Trigonal Cs4SnTeS3 from first principles

Cs4SnTeS3 was modelled from Cs4SnS4 (P-43m; itself a randomly generated crystal) by replacing 25% of the S by Te in an ordered pattern.

VASP relaxed the cell in PBEsol, with PBE PAW potentials (S, Sn_d, Te, Cs_sv), a 450 eV cutoff, Gaussian smearing of 0.02 eV. That geometry also served for the hybrid HSE06 (VASP) and r2SCAN (VASP). A copy was also relaxed with the machine-learned potential PET-OMAD-S.

Computing times, on virtual CPUs of a shared server
Method | k-points | Work | Runs | Total CPU time
PBEsol (VASP) | 4×4×4 | 5 cells of 9 atoms, relaxed | 60 | 80 min
r2SCAN (VASP) | 4×4×4 | 5 cells of 9 atoms, fixed geometry | 12 | 32 min
HSE06 (VASP) | 2×2×2 | 5 cells of 9 atoms, fixed geometry | 5 | 22 min
PET-OMAD-S | n/a | 5 cells of 9 atoms, relaxed, some with phonons and elastic constants | 186 | 2.3 min
This crystal was computed as one of a series. A total includes any relaxation, mostly from another method's geometry, and further runs for band edges, spin states, other properties or references, whose cells and meshes can differ.

Spin-orbit coupling is left out of the properties listed below, though the crystal holds Te. The formation energy's elemental references include the S8 molecule.

The crystal is trigonal (R3m). Its primitive cell in extended XYZ format, in Å:
9
Lattice="-7.1196 -0.1274 0.1274 -0.1274 -7.1196 0.1274 -0.1274 -0.1274 7.1196" pbc="T T T"
Te -2.155 -2.155 2.155
S -5.131 -5.131 2.326
S -2.326 -5.131 5.131
S -5.131 -2.326 5.131
Sn -3.766 -3.766 3.766
Cs -1.612 -5.657 1.612
Cs -5.657 -1.612 1.612
Cs -1.612 -1.612 5.657
Cs -5.796 -5.796 5.796

Band gap (eV): PBEsol gives 1.81, HSE06 gives 2.81, r2SCAN gives 2.31
Formation energy (eV/atom): PBEsol gives −0.948, PET-OMAD-S gives −0.957
Volume per atom (Å³): PBEsol gives 40.06, PET-OMAD-S gives 39.87
Bulk modulus (GPa): PET-OMAD-S gives 11
Harmonic-mean electron mass (m_e): PBEsol gives 0.515

In PBEsol the gap is direct; the valence edge is mainly Te p.

At 0 K, PET-OMAD-S finds no imaginary vibration in a supercell of 72 atoms. Its PBEsol energy of mixing from Cs4SnS4 and Cs4SnTe4 in the P-43m structure is +19 meV/atom.